Relaxed structures from a DFT study of a free-standing (001) film of 6 cation layers cut from polar orthorhombic (Pca21) ZrO2; polar axis c, in-plane lattice relaxed, with areas as cut, bare, faces named by its polarization as cut

They can include metastable forms, forms that only their symmetry keeps from distorting, and reference structures, such as a clean host or a free molecule. Many lattices were held, and may come from another functional. Learned potentials proposed many of the starting structures, and made any amorphous part.

A film (24 O and 12 Zr atoms), relaxed in r2SCAN+rVV10 with the lattice free:
36
Lattice="5.1429 -0.3369 0 -0.3469 5.142 0 0 0 29.1" pbc="T T F"
O 2.25 1.415 6.988
O 4.648 3.817 6.988
Zr 1.052 0.213 8.019
Zr 3.45 2.616 8.019
O 4.823 1.245 8.822
O 2.078 3.985 8.822
O 2.267 1.399 9.646
O 4.665 3.802 9.646
Zr 3.612 0.058 10.466
Zr 0.868 2.798 10.466
O 0.016 1.25 11.478
O 2.414 3.652 11.478
O 2.8 0.87 12.314
O 0.055 3.61 12.314
Zr 4.354 1.717 13.333
Zr 1.609 4.457 13.333
O 0.561 0.707 14.199
O 2.959 3.109 14.199
O 3.133 0.538 14.901
O 0.388 3.277 14.901
Zr 1.783 1.885 15.767
Zr 4.181 4.288 15.767
O 0.231 1.036 16.786
O 2.629 3.438 16.786
O 2.592 1.077 17.621
O -0.153 3.817 17.621
Zr 1.048 0.221 18.634
Zr 3.446 2.623 18.634
O 4.846 1.225 19.454
O 2.101 3.964 19.454
O 2.26 1.408 20.278
O 4.658 3.81 20.278
Zr 3.632 0.038 21.081
Zr 0.887 2.778 21.081
O 4.83 1.24 22.112
O 2.086 3.98 22.112
